Relaxed surfaces of WMo2O6 (P42/mnm)

Miller indices refer to the conventional cell with roughly a = 4.8 Å, c = 9.7 Å. A slab's termination, or an adsorbate's site, needn't be the most stable one. Unless it was free, the lattice is the bulk crystal's, which may come from another functional.

A (110) slab with CO added as an adsorbate (1 C, 12 Mo, 37 O and 6 W atoms), relaxed in r2SCAN+U with the first 18 atoms held:
56
Lattice="6.7538 0 0 0 9.3675 0 0 0 24.3673" pbc="T T F"
O 0.008 3.32 6.327
O 0.003 6.235 6.337
O 0.008 9.341 6.266
O 2.132 1.434 7.449
Mo 0.007 7.907 7.4
O 2.13 8.03 7.395
O 4.636 8.032 7.394
O 4.634 1.432 7.458
Mo 0.006 1.596 7.536
W 0.005 4.743 7.464
O 2.009 4.75 7.466
O 4.758 4.749 7.471
W 3.383 0.049 7.734
Mo 3.382 3.203 7.658
Mo 3.382 6.282 7.671
O 0.005 3.327 8.828
O 0.01 6.171 8.833
O 0.005 9.298 8.941
O 3.377 0.01 9.518
O 3.38 3.161 9.631
O 3.373 6.215 9.658
O 1.271 1.439 10.901
O 5.471 1.436 10.889
Mo 6.75 3.186 10.947
O 1.473 4.682 10.945
W 3.382 4.673 10.949
O 5.292 4.701 10.937
O 1.3 7.968 10.942
O 5.472 7.95 10.924
W 6.753 0 10.951
Mo 3.371 1.573 10.988
Mo 0.014 6.225 10.956
Mo 3.389 7.823 10.995
O 3.374 6.192 12.237
O 3.397 3.174 12.273
O 3.368 0.024 12.37
O 6.722 0.01 12.844
O 6.726 3.335 13.037
O 0.045 6.155 13.056
Mo 3.395 6.212 14.238
W 3.336 0.009 14.278
O 2.043 1.489 14.278
Mo 6.74 1.564 14.314
Mo 3.358 3.136 14.266
Mo 6.702 7.829 14.344
O 4.689 7.857 14.313
O 1.989 4.679 14.445
O 2.096 7.917 14.352
O 4.615 1.382 14.485
W 0.001 4.669 14.496
O 4.768 4.679 14.455
O 0.057 9.265 15.519
O 0.011 3.244 15.604
O 6.737 6.154 15.558
C 3.212 9.303 16.483
O 3.134 9.253 17.607

A (110) slab with CO added as an adsorbate (1 C, 12 Mo, 37 O and 6 W atoms), relaxed in r2SCAN+U with the first 18 atoms held:
56
Lattice="6.7538 0 0 0 9.3675 0 0 0 24.3673" pbc="T T F"
O 0.008 3.32 6.327
O 0.003 6.235 6.337
O 0.008 9.341 6.266
O 2.132 1.434 7.449
Mo 0.007 7.907 7.4
O 2.13 8.03 7.395
O 4.636 8.032 7.394
O 4.634 1.432 7.458
Mo 0.006 1.596 7.536
W 0.005 4.743 7.464
O 2.009 4.75 7.466
O 4.758 4.749 7.471
W 3.383 0.049 7.734
Mo 3.382 3.203 7.658
Mo 3.382 6.282 7.671
O 0.005 3.327 8.828
O 0.01 6.171 8.833
O 0.005 9.298 8.941
O 3.38 0.01 9.517
O 3.38 3.162 9.631
O 3.383 6.216 9.658
W 0.005 0 10.931
O 1.28 1.431 10.892
O 5.482 1.431 10.888
Mo 0.005 3.174 10.943
O 1.467 4.687 10.946
W 3.382 4.675 10.94
O 5.296 4.685 10.943
Mo 0.003 6.219 10.945
O 1.291 7.956 10.94
O 5.474 7.956 10.939
Mo 3.382 1.56 11.011
Mo 3.382 7.839 11.013
O 3.385 6.189 12.236
O 3.381 3.182 12.269
O 3.387 0.027 12.374
O 0.002 0.027 12.846
O 0.003 3.235 13.055
O 6.75 6.131 13.058
Mo 3.38 6.243 14.23
O 2.048 1.498 14.343
O 4.722 1.502 14.342
Mo 0.003 1.578 14.287
Mo 3.387 3.155 14.255
Mo 0.009 7.833 14.291
O 2.045 7.877 14.288
O 4.708 7.886 14.308
W 3.38 0.009 14.359
O 1.976 4.7 14.421
O 4.79 4.701 14.433
W 0.006 4.711 14.518
O 0.006 9.356 15.448
O 0.009 3.238 15.57
O 0.013 6.168 15.584
C 3.358 9.314 16.45
O 3.336 9.262 17.586

A (110) slab with CO added as an adsorbate (1 C, 12 Mo, 37 O and 6 W atoms), relaxed in r2SCAN+U with the first 18 atoms held:
56
Lattice="6.7538 0 0 0 9.3675 0 0 0 24.3673" pbc="T T F"
O 0.008 3.32 6.327
O 0.003 6.235 6.337
O 0.008 9.341 6.266
O 2.132 1.434 7.449
Mo 0.007 7.907 7.4
O 2.13 8.03 7.395
O 4.636 8.032 7.394
O 4.634 1.432 7.458
Mo 0.006 1.596 7.536
W 0.005 4.743 7.464
O 2.009 4.75 7.466
O 4.758 4.749 7.471
W 3.383 0.049 7.734
Mo 3.382 3.203 7.658
Mo 3.382 6.282 7.671
O 0.005 3.327 8.828
O 0.01 6.171 8.833
O 0.005 9.298 8.941
O 3.384 0.016 9.519
O 3.386 3.168 9.626
O 3.39 6.154 9.653
O 1.292 1.43 10.896
O 5.48 1.426 10.904
Mo 3.386 7.758 10.922
O 1.306 7.946 10.919
O 5.47 7.948 10.928
Mo 3.385 1.627 10.959
Mo 0.01 3.174 10.963
W 3.384 4.632 11.006
O 1.48 4.682 10.962
O 5.295 4.68 10.97
Mo 0.009 6.214 10.967
W 0.009 9.358 10.961
O 3.386 6.192 12.241
O 3.38 3.152 12.342
O 3.376 9.359 12.279
O 0.019 9.365 12.847
O 0.021 3.307 13.046
O 0.021 6.162 13.069
W 3.393 9.344 14.062
Mo 0.018 1.55 14.349
Mo 3.405 6.228 14.259
O 2.148 1.426 14.447
O 4.645 1.42 14.434
Mo 3.402 3.12 14.435
O 2 4.688 14.431
O 4.799 4.687 14.424
Mo 0.024 7.835 14.409
O 2.115 7.886 14.444
O 4.684 7.887 14.426
W 0.029 4.673 14.494
O 0.015 3.25 15.61
O 0.02 6.142 15.583
O 0.001 9.257 15.569
C 3.504 3.083 16.604
O 3.596 3.054 17.727

A (110) slab with CO added as an adsorbate (1 C, 12 Mo, 37 O and 6 W atoms), relaxed in r2SCAN+U with the first 18 atoms held:
56
Lattice="6.7538 0 0 0 9.3675 0 0 0 24.3673" pbc="T T F"
O 0.008 3.32 6.327
O 0.003 6.235 6.337
O 0.008 9.341 6.266
O 2.132 1.434 7.449
Mo 0.007 7.907 7.4
O 2.13 8.03 7.395
O 4.636 8.032 7.394
O 4.634 1.432 7.458
Mo 0.006 1.596 7.536
W 0.005 4.743 7.464
O 2.009 4.75 7.466
O 4.758 4.749 7.471
W 3.383 0.049 7.734
Mo 3.382 3.203 7.658
Mo 3.382 6.282 7.671
O 0.005 3.327 8.828
O 0.01 6.171 8.833
O 0.005 9.298 8.941
O 3.384 0.005 9.518
O 3.38 3.184 9.628
O 3.398 6.196 9.659
O 1.293 1.435 10.884
O 5.49 1.439 10.892
Mo 0.017 3.184 10.947
O 1.473 4.7 10.948
O 1.295 7.95 10.923
O 5.464 7.966 10.942
W 0.009 0 10.952
Mo 3.392 1.604 10.953
W 3.383 4.683 10.987
O 5.292 4.678 10.959
Mo 6.749 6.223 10.958
Mo 3.372 7.79 10.983
O 3.413 0.027 12.309
O 3.359 3.166 12.288
O 3.393 6.19 12.279
O 0.044 0.016 12.845
O 0.042 3.322 13.036
O 6.717 6.157 13.053
W 3.427 0.013 14.159
O 4.725 1.478 14.335
Mo 0.042 1.558 14.341
Mo 3.438 3.124 14.284
O 2.086 7.871 14.3
O 2.009 4.671 14.414
O 4.791 4.676 14.428
Mo 3.382 6.225 14.365
Mo 0.069 7.834 14.354
O 4.668 7.957 14.403
W 0.035 4.669 14.48
O 2.185 1.354 14.568
O 6.739 9.255 15.532
O 0.017 3.254 15.603
O 0.049 6.149 15.555
C 3.366 6.282 16.536
O 3.378 6.31 17.663

A (110) slab with CO added as an adsorbate (1 C, 12 Mo, 37 O and 6 W atoms), relaxed in r2SCAN+U with the first 18 atoms held:
56
Lattice="6.7538 0 0 0 9.3675 0 0 0 24.3673" pbc="T T F"
O 0.008 3.32 6.327
O 0.003 6.235 6.337
O 0.008 9.341 6.266
O 2.132 1.434 7.449
Mo 0.007 7.907 7.4
O 2.13 8.03 7.395
O 4.636 8.032 7.394
O 4.634 1.432 7.458
Mo 0.006 1.596 7.536
W 0.005 4.743 7.464
O 2.009 4.75 7.466
O 4.758 4.749 7.471
W 3.383 0.049 7.734
Mo 3.382 3.203 7.658
Mo 3.382 6.282 7.671
O 0.005 3.327 8.828
O 0.01 6.171 8.833
O 0.005 9.298 8.941
O 3.381 0.016 9.518
O 3.382 3.168 9.626
O 3.384 6.154 9.653
O 1.286 1.429 10.896
O 5.474 1.427 10.898
Mo 3.382 7.758 10.923
O 1.301 7.948 10.921
O 5.465 7.947 10.922
Mo 3.381 1.628 10.96
Mo 0.005 3.174 10.962
W 3.381 4.633 11.007
O 1.475 4.681 10.964
O 5.289 4.681 10.965
Mo 0.005 6.214 10.968
W 0.005 9.358 10.962
O 3.382 6.191 12.241
O 3.38 3.152 12.343
O 3.381 9.36 12.278
O 0.007 9.364 12.848
O 0.007 3.305 13.045
O 0.006 6.163 13.068
W 3.383 9.345 14.063
Mo 0.006 1.547 14.35
Mo 3.385 6.228 14.261
O 2.134 1.424 14.442
O 4.632 1.421 14.443
Mo 3.384 3.12 14.437
O 1.984 4.687 14.427
O 4.783 4.687 14.426
Mo 0.008 7.832 14.409
O 2.1 7.887 14.437
O 4.668 7.886 14.431
W 0.008 4.669 14.494
O 0.005 3.245 15.609
O 0.009 6.139 15.581
O 0 9.261 15.566
C 3.388 3.099 16.61
O 3.392 3.093 17.737

A (110) slab with H2O added as an adsorbate (2 H, 12 Mo, 37 O and 6 W atoms), relaxed in r2SCAN+U with the first 18 atoms held:
57
Lattice="6.7538 0 0 0 9.3675 0 0 0 24.3673" pbc="T T F"
O 0.008 3.32 6.327
O 0.003 6.235 6.337
O 0.008 9.341 6.266
O 2.132 1.434 7.449
Mo 0.007 7.907 7.4
O 2.13 8.03 7.395
O 4.636 8.032 7.394
O 4.634 1.432 7.458
Mo 0.006 1.596 7.536
W 0.005 4.743 7.464
O 2.009 4.75 7.466
O 4.758 4.749 7.471
W 3.383 0.049 7.734
Mo 3.382 3.203 7.658
Mo 3.382 6.282 7.671
O 0.005 3.327 8.828
O 0.01 6.171 8.833
O 0.005 9.298 8.941
O 3.369 0.008 9.517
O 3.364 3.168 9.627
O 3.352 6.183 9.655
O 1.261 1.432 10.917
O 5.459 1.433 10.87
O 5.286 4.703 10.926
O 5.464 7.939 10.903
Mo 3.364 1.602 10.972
Mo 6.734 3.18 10.95
W 3.374 4.65 10.982
O 1.464 4.677 10.975
Mo 0.005 6.22 10.954
Mo 3.388 7.786 10.964
O 1.293 7.969 10.96
W 6.741 9.365 10.953
O 3.383 0.011 12.307
O 3.427 3.163 12.302
O 3.381 6.189 12.252
O 6.658 0.01 12.849
O 6.649 3.329 13.039
O 6.744 6.154 13.064
W 3.31 0.005 14.157
O 1.978 1.449 14.228
Mo 6.68 1.562 14.331
Mo 3.348 6.208 14.263
Mo 3.26 3.117 14.359
O 1.92 4.7 14.356
Mo 6.659 7.847 14.377
O 2.074 7.94 14.406
O 4.649 7.859 14.37
O 4.726 4.659 14.49
W 6.684 4.69 14.468
O 4.525 1.339 14.637
O 0.024 9.275 15.547
O 0.082 3.26 15.626
O 6.706 6.156 15.558
H 1.648 3.174 16.408
O 2.638 3.147 16.505
H 2.846 2.393 17.065

A (110) slab with H2O added as an adsorbate (2 H, 12 Mo, 37 O and 6 W atoms), relaxed in r2SCAN+U with the first 18 atoms held:
57
Lattice="6.7538 0 0 0 9.3675 0 0 0 24.3673" pbc="T T F"
O 0.008 3.32 6.327
O 0.003 6.235 6.337
O 0.008 9.341 6.266
O 2.132 1.434 7.449
Mo 0.007 7.907 7.4
O 2.13 8.03 7.395
O 4.636 8.032 7.394
O 4.634 1.432 7.458
Mo 0.006 1.596 7.536
W 0.005 4.743 7.464
O 2.009 4.75 7.466
O 4.758 4.749 7.471
W 3.383 0.049 7.734
Mo 3.382 3.203 7.658
Mo 3.382 6.282 7.671
O 0.005 3.327 8.828
O 0.01 6.171 8.833
O 0.005 9.298 8.941
O 3.394 0.009 9.517
O 3.399 3.169 9.627
O 3.417 6.186 9.655
O 1.305 1.435 10.87
O 5.503 1.433 10.915
Mo 0.033 3.181 10.949
O 1.482 4.705 10.926
O 1.304 7.94 10.902
Mo 3.402 1.603 10.972
W 3.393 4.651 10.981
O 5.303 4.677 10.973
Mo 0.006 6.221 10.953
Mo 3.38 7.789 10.964
O 5.476 7.969 10.96
W 0.026 9.366 10.953
O 3.387 0.015 12.308
O 3.338 3.164 12.302
O 3.387 6.19 12.251
O 0.108 0.011 12.848
O 0.111 3.329 13.039
O 0.022 6.154 13.062
W 3.454 0.002 14.159
O 4.783 1.446 14.235
Mo 0.083 1.562 14.329
Mo 3.416 6.207 14.262
Mo 3.506 3.118 14.359
O 4.844 4.699 14.363
Mo 0.105 7.846 14.377
O 2.118 7.856 14.367
O 4.692 7.943 14.413
W 0.082 4.689 14.468
O 2.04 4.659 14.491
O 2.235 1.339 14.623
O 6.744 9.274 15.546
O 6.685 3.26 15.626
O 0.056 6.156 15.558
H 5.113 3.166 16.412
O 4.124 3.142 16.509
H 3.913 2.389 17.067

A (110) slab with H2O added as an adsorbate (2 H, 12 Mo, 37 O and 6 W atoms), relaxed in r2SCAN+U with the first 18 atoms held:
57
Lattice="6.7538 0 0 0 9.3675 0 0 0 24.3673" pbc="T T F"
O 0.008 3.32 6.327
O 0.003 6.235 6.337
O 0.008 9.341 6.266
O 2.132 1.434 7.449
Mo 0.007 7.907 7.4
O 2.13 8.03 7.395
O 4.636 8.032 7.394
O 4.634 1.432 7.458
Mo 0.006 1.596 7.536
W 0.005 4.743 7.464
O 2.009 4.75 7.466
O 4.758 4.749 7.471
W 3.383 0.049 7.734
Mo 3.382 3.203 7.658
Mo 3.382 6.282 7.671
O 0.005 3.327 8.828
O 0.01 6.171 8.833
O 0.005 9.298 8.941
O 3.388 0.011 9.519
O 3.391 3.148 9.64
O 3.394 6.232 9.66
W 0.014 0.003 10.94
O 1.287 1.439 10.898
O 5.49 1.435 10.908
Mo 0.012 3.189 10.942
O 1.474 4.698 10.917
W 3.387 4.681 10.949
O 5.301 4.699 10.935
Mo 0.013 6.231 10.919
O 1.305 7.962 10.921
O 5.479 7.962 10.933
Mo 3.389 1.559 11.017
Mo 3.391 7.835 11.017
O 3.376 6.192 12.246
O 3.372 3.19 12.263
O 3.38 9.363 12.434
O 0.027 0.001 12.84
O 0.023 3.326 13.038
O 0.037 6.185 13.018
Mo 0.002 7.728 14.205
O 4.663 1.531 14.303
Mo 0.002 1.578 14.282
Mo 3.384 3.167 14.266
Mo 3.379 6.282 14.258
O 4.765 7.861 14.276
W 3.384 0.027 14.365
O 2.112 1.51 14.402
O 4.799 4.729 14.395
O 2.009 7.899 14.383
W 0.006 4.632 14.524
O 1.965 4.728 14.451
O 6.74 6.148 15.532
O 6.742 3.228 15.634
O 6.684 9.294 15.636
O 3.57 9.228 16.262
H 0.619 9.25 16.308
H 4.47 9.187 16.61

A (110) slab with H2O added as an adsorbate (2 H, 12 Mo, 37 O and 6 W atoms), relaxed in r2SCAN+U with the first 18 atoms held:
57
Lattice="6.7538 0 0 0 9.3675 0 0 0 24.3673" pbc="T T F"
O 0.008 3.32 6.327
O 0.003 6.235 6.337
O 0.008 9.341 6.266
O 2.132 1.434 7.449
Mo 0.007 7.907 7.4
O 2.13 8.03 7.395
O 4.636 8.032 7.394
O 4.634 1.432 7.458
Mo 0.006 1.596 7.536
W 0.005 4.743 7.464
O 2.009 4.75 7.466
O 4.758 4.749 7.471
W 3.383 0.049 7.734
Mo 3.382 3.203 7.658
Mo 3.382 6.282 7.671
O 0.005 3.327 8.828
O 0.01 6.171 8.833
O 0.005 9.298 8.941
O 3.388 0.01 9.519
O 3.39 3.154 9.635
O 3.394 6.229 9.663
W 0.015 -0.001 10.944
O 1.289 1.435 10.885
O 5.487 1.428 10.904
Mo 0.012 3.18 10.941
O 1.477 4.687 10.917
W 3.385 4.679 10.949
O 5.294 4.686 10.942
Mo 0.011 6.216 10.94
O 1.302 7.952 10.927
O 5.48 7.957 10.947
Mo 3.388 1.565 11.003
Mo 3.389 7.837 11.013
O 3.369 6.195 12.246
O 3.363 3.179 12.272
O 3.366 0.022 12.41
O 0.042 0.019 12.839
O 0.038 3.3 13.024
O 0.038 6.085 13.025
O 4.681 1.455 14.241
Mo 3.389 6.251 14.249
O 4.681 7.939 14.226
W 3.412 0.015 14.35
Mo 0.015 1.596 14.278
Mo 3.392 3.146 14.267
Mo 0.015 7.8 14.273
O 2.115 1.413 14.415
O 4.77 4.701 14.415
O 2.116 7.982 14.399
W 0.017 4.7 14.481
O 2.007 4.699 14.485
O 6.742 3.244 15.563
O 6.744 6.153 15.564
O 6.642 0.011 15.714
O 3.659 0.005 16.256
H 0.604 0.009 16.358
H 4.584 0.005 16.547

A (001) slab (8 Mo, 24 O and 4 W atoms), relaxed in r2SCAN+rVV10+U with the first 18 atoms held:
36
Lattice="4.761 0 0 0 4.761 0 0 0 31.847" pbc="T T F"
Mo 0 0 12.048
O 1.477 1.477 12.159
O 3.284 3.284 12.159
O 3.75 1.011 13.585
W 2.381 2.381 13.585
O 1.011 3.75 13.585
O 1.477 1.477 15.011
O 3.284 3.284 15.011
Mo 0 0 15.122
Mo 2.381 2.381 16.725
O 3.858 0.903 16.836
O 0.903 3.858 16.836
W 0 0 18.262
O 1.369 1.369 18.262
O 3.392 3.392 18.262
O 3.858 0.903 19.688
O 0.903 3.858 19.688
Mo 2.381 2.381 19.799
O 3.818 0.943 7.545
Mo 2.381 2.381 7.538
O 0.943 3.818 7.545
W 0 0 8.819
O 1.381 1.381 8.907
O 3.38 3.38 8.907
O 3.874 0.887 10.336
O 0.887 3.874 10.336
Mo 2.381 2.381 10.48
Mo 0 0 21.367
O 1.493 1.493 21.511
O 3.268 3.268 21.511
O 3.762 0.999 22.94
O 0.999 3.762 22.94
W 2.381 2.381 23.028
Mo 0 0 24.309
O 1.437 1.437 24.302
O 3.324 3.324 24.302

A (110) slab (16 Mo, 48 O and 8 W atoms), relaxed in r2SCAN+rVV10+U with the first 30 atoms held:
72
Lattice="6.7331 0 0 0 9.3552 0 0 0 27.7" pbc="T T F"
W 0 0 12.167
O 1.277 1.426 12.167
O 5.456 1.426 12.167
Mo 3.367 1.537 12.167
Mo 0 3.141 12.167
O 1.43 4.678 12.167
W 3.367 4.678 12.167
O 5.303 4.678 12.167
Mo 0 6.215 12.167
Mo 3.367 7.818 12.167
O 1.277 7.929 12.167
O 5.456 7.929 12.167
O 3.367 3.252 13.444
O 3.367 6.103 13.444
O 3.367 0 13.597
O 0 0 14.103
O 0 3.252 14.256
O 0 6.103 14.256
W 3.367 0 15.533
O 2.089 1.426 15.533
O 4.644 1.426 15.533
Mo 0 1.537 15.533
Mo 3.367 3.141 15.533
W 0 4.678 15.533
O 1.936 4.678 15.533
O 4.797 4.678 15.533
Mo 3.367 6.215 15.533
Mo 0 7.818 15.533
O 2.089 7.929 15.533
O 4.644 7.929 15.533
O 0 0.005 7.512
O 0 3.246 7.554
O 0 6.117 7.556
O 2.116 1.393 8.699
O 4.617 1.393 8.699
Mo 0 1.523 8.74
W 0 4.681 8.664
O 2.014 4.68 8.669
O 4.719 4.68 8.669
Mo 0 7.839 8.739
O 2.116 7.968 8.697
O 4.617 7.968 8.697
Mo 3.367 3.132 8.842
Mo 3.367 6.229 8.842
W 3.367 0.003 8.973
O 0 3.298 10.101
O 0 6.065 10.101
O 0 0.003 10.262
O 3.367 0 10.777
O 3.367 3.236 10.857
O 3.367 6.12 10.857
O 0 3.236 16.843
O 0 6.12 16.843
O 0 0 16.923
O 3.367 0.003 17.438
O 3.367 3.298 17.599
O 3.367 6.065 17.599
W 0 0.003 18.727
Mo 0 3.132 18.858
Mo 0 6.229 18.859
O 1.25 1.393 19.001
O 5.483 1.393 19.001
Mo 3.367 1.523 18.96
O 1.353 4.68 19.031
W 3.367 4.681 19.036
O 5.38 4.68 19.031
Mo 3.367 7.839 18.961
O 1.25 7.968 19.003
O 5.483 7.968 19.003
O 3.367 3.246 20.146
O 3.367 6.117 20.144
O 3.367 0.005 20.188

A (103) slab (16 Mo, 48 O and 8 W atoms), relaxed in r2SCAN+rVV10+U with the first 36 atoms held:
72
Lattice="4.761 0 0 0 17.0742 0 0 0 24.4078" pbc="T T F"
O 3.858 5.152 9.979
O 3.284 13.689 9.979
O 3.392 2.289 10.149
O 3.75 10.826 10.149
O 3.284 8.143 10.202
O 3.858 16.68 10.202
W 0 1.143 10.9
Mo 2.381 3.977 10.881
Mo 0 6.847 10.918
W 2.381 9.68 10.9
Mo 0 12.514 10.881
Mo 2.381 15.384 10.918
O 0.903 2.68 11.597
O 1.011 8.535 11.65
O 1.477 11.217 11.597
O 1.369 17.072 11.65
O 1.477 5.672 11.821
O 0.903 14.209 11.821
O 3.858 1.169 12.587
O 3.284 9.706 12.587
O 3.284 4.161 12.81
O 3.75 6.843 12.758
O 3.858 12.698 12.81
O 3.392 15.38 12.758
Mo 0 2.864 13.527
W 2.381 5.697 13.508
Mo 0 8.531 13.49
Mo 2.381 11.401 13.527
W 0 14.235 13.508
Mo 2.381 17.068 13.49
O 1.477 7.234 14.206
O 0.903 15.771 14.206
O 1.011 4.552 14.258
O 1.369 13.089 14.258
O 1.477 1.689 14.429
O 0.903 10.226 14.429
O 3.274 0.652 7.419
O 3.868 9.19 7.419
O 3.66 6.295 7.498
O 3.482 14.832 7.498
O 3.988 3.607 7.659
O 3.154 12.145 7.659
Mo 2.523 2.186 8.3
Mo 2.605 7.944 8.269
Mo 4.619 10.723 8.3
Mo 4.537 16.481 8.269
W 4.706 5.089 8.393
W 2.436 13.626 8.393
O 1.478 4.007 8.96
O 1.04 6.615 9.031
O 0.902 12.544 8.96
O 1.34 15.152 9.031
O 0.891 1.102 9.22
O 1.49 9.639 9.22
O 3.271 5.739 15.188
O 3.87 14.276 15.188
O 3.421 0.225 15.375
O 3.859 2.834 15.448
O 3.72 8.762 15.375
O 3.282 11.371 15.448
W 2.326 1.751 16.015
W 0.055 10.288 16.015
Mo 0.143 4.654 16.108
Mo 2.156 7.432 16.139
Mo 2.238 13.191 16.108
Mo 0.224 15.97 16.139
O 1.607 3.232 16.748
O 0.774 11.769 16.748
O 1.281 0.545 16.91
O 1.1 9.082 16.91
O 0.894 6.187 16.989
O 1.486 14.724 16.989

A (111) slab (16 Mo, 48 O and 8 W atoms), relaxed in r2SCAN+rVV10+U with the first 34 atoms held:
72
Lattice="6.7331 0 0 3.3666 9.9425 0 0 0 29.3337" pbc="T T F"
Mo 3.367 5.076 11.839
O 5.456 5.181 11.877
O 8.011 5.181 11.877
O 6.733 0.072 12.259
W 6.733 6.523 12.36
O 3.367 3.031 12.461
O 5.456 7.864 12.842
O 8.011 7.864 12.842
Mo 3.367 7.969 12.88
O 6.733 2.756 13.224
Mo 6.733 9.478 13.423
O 3.367 6.039 13.705
O 1.936 0.982 13.944
O 4.797 0.982 13.944
W 6.733 0.982 13.944
O 6.733 5.867 14.182
Mo 3.367 2.428 14.464
O 3.367 9.15 14.663
Mo 6.733 3.937 15.007
O 2.089 4.041 15.045
O 4.644 4.041 15.045
O 6.733 8.875 15.426
W 3.367 5.383 15.527
O 6.733 1.891 15.628
O 4.644 6.725 16.01
O 8.822 6.725 16.01
Mo 6.733 6.829 16.048
O 3.367 1.616 16.392
Mo 3.367 8.338 16.591
O 6.733 4.899 16.873
O 4.797 9.784 17.111
W 6.733 9.784 17.111
O 8.669 9.784 17.111
O 3.367 4.727 17.349
O 3.367 7.004 7.828
O 3.367 1.208 9.144
W 3.367 7.78 9.35
O 4.65 9.216 9.545
O 8.817 9.216 9.545
Mo 6.733 9.144 9.847
O 3.367 3.968 10.052
Mo 6.733 0.73 10.327
W 3.367 2.25 10.614
O 6.733 7.243 10.624
O 1.395 2.222 10.689
O 5.338 2.222 10.689
O 3.367 6.96 11.001
Mo 6.733 3.588 11.395
O 3.367 0.369 11.499
Mo 6.733 1.279 17.636
O 6.733 7.985 17.851
O 1.275 2.914 18.187
Mo 3.367 2.86 18.215
O 5.458 2.914 18.187
O 3.367 7.714 18.599
W 6.733 4.233 18.7
O 3.367 0.731 18.831
O 5.458 5.578 19.221
O 8.008 5.578 19.221
Mo 3.367 5.728 19.196
O 6.733 0.438 19.525
Mo 6.733 7.228 19.709
O 5.373 8.651 20.4
O 8.094 8.651 20.4
O 6.733 3.446 20.464
W 3.367 8.566 20.462
Mo 3.367 0.357 20.788
O 3.367 6.84 20.983
Mo 6.733 1.653 21.114
O 1.925 1.425 21.305
O 4.808 1.425 21.305
O 3.367 9.594 21.927

A (102) slab (16 Mo, 48 O and 8 W atoms, net moment 2 μB), relaxed in r2SCAN+rVV10+U with the first 28 atoms held:
72
Lattice="4.761 0 0 0 13.3488 0 0 0 28.3376" pbc="T T F"
O 3.284 1.935 11.648
W 0 6.556 11.666
O 0.903 8.2 12.05
Mo 2.381 3.781 12.238
O 3.75 12.509 12.375
O 1.369 5.58 12.626
Mo 0 0.959 12.763
O 3.284 9.889 12.951
O 3.858 6.911 13.316
W 2.381 11.533 13.335
O 0.903 2.805 13.353
O 1.477 13.176 13.719
Mo 0 8.757 13.907
O 3.392 4.137 14.043
O 1.011 10.556 14.294
Mo 2.381 5.936 14.431
O 3.858 1.517 14.619
W 0 3.16 15.003
O 1.477 7.782 15.021
O 3.284 11.888 14.985
O 0.903 4.804 15.387
Mo 2.381 0.385 15.575
O 3.75 9.113 15.712
O 1.369 2.184 15.963
Mo 0 10.912 16.099
O 3.284 6.493 16.287
W 2.381 8.137 16.671
O 0.903 12.758 16.689
O 3.554 10.804 7.404
O 3.854 8.117 8.007
Mo 2.495 12.485 8.087
O 1.577 1.01 8.395
O 3.116 5.381 8.426
W 4.606 9.778 8.496
O 0.968 11.519 8.825
Mo 2.528 7.017 8.917
O 3.637 2.67 9.04
O 1.423 8.85 9.212
Mo 4.598 4.335 9.459
O 3.408 13.317 9.617
W 2.337 1.669 9.911
O 0.887 6.227 10.008
O 3.913 10.364 10.143
O 1.401 3.273 10.381
Mo 0.071 12.21 10.617
O 3.356 7.53 10.686
O 1.048 0.651 10.984
Mo 2.364 9.335 11.092
O 3.849 4.919 11.265
O 1.494 11.153 11.695
O 3.874 3.526 16.651
O 1.489 9.811 17.064
Mo 4.754 5.349 17.257
O 3.413 0.654 17.372
Mo 2.439 2.474 17.737
O 0.989 7.182 17.657
O 3.801 11.366 17.988
O 1.532 4.304 18.212
O 3.272 8.531 18.311
W 4.687 13.013 18.399
O 1.017 1.328 18.717
Mo 2.157 10.325 18.912
O 3.787 5.748 19.11
O 1.327 11.979 19.233
Mo 0.084 7.572 19.438
O 3.311 3.077 19.55
W 2.191 4.895 19.887
O 1.061 9.283 19.943
O 3.982 0.233 19.963
Mo 0.103 2.153 20.268
O 1.534 6.519 20.428
O 1.118 3.822 20.927

A (100) slab (12 Mo, 36 O and 6 W atoms), relaxed in r2SCAN+rVV10+U with the first 20 atoms held:
54
Lattice="4.761 0 0 0 9.3552 0 0 0 28.6652" pbc="T T F"
O 3.75 4.678 11.773
O 1.369 0 12.131
O 1.477 3.252 12.239
O 1.477 6.103 12.239
Mo 2.381 1.537 13.142
W 2.381 4.678 13.142
Mo 2.381 7.818 13.142
O 3.284 3.252 14.046
O 3.284 6.103 14.046
O 3.392 0 14.154
O 1.011 4.678 14.512
O 0.903 1.426 14.62
O 0.903 7.929 14.62
W 0 0 15.523
Mo 0 3.141 15.523
Mo 0 6.215 15.523
O 3.858 1.426 16.426
O 3.858 7.929 16.426
O 3.75 4.678 16.534
O 1.369 0 16.892
O 1.857 9.354 7.307
O 1.714 3.299 7.383
O 1.716 6.057 7.382
Mo 2.407 1.546 8.36
Mo 2.409 7.808 8.363
W 2.186 4.678 8.458
O 3.375 3.325 9.224
O 3.374 6.029 9.225
O 3.485 0.001 9.344
O 0.95 4.677 9.783
O 0.973 1.446 9.854
O 0.972 7.91 9.853
W 0.037 0.001 10.728
Mo 4.725 3.114 10.774
Mo 4.726 6.242 10.774
O 3.857 1.402 11.649
O 3.857 7.954 11.647
O 1.476 3.276 17.018
O 1.477 6.079 17.016
Mo 2.345 1.565 17.892
W 2.418 4.679 17.937
Mo 2.344 7.792 17.891
O 3.352 3.232 18.812
O 3.354 6.123 18.811
O 3.33 0 18.882
O 1.104 4.679 19.321
O 0.994 1.351 19.44
O 0.995 8.002 19.442
W 4.567 0 20.207
Mo 0.029 3.13 20.303
Mo 0.027 6.224 20.305
O 4.097 1.379 21.283
O 4.095 7.977 21.282
O 4.238 4.676 21.358
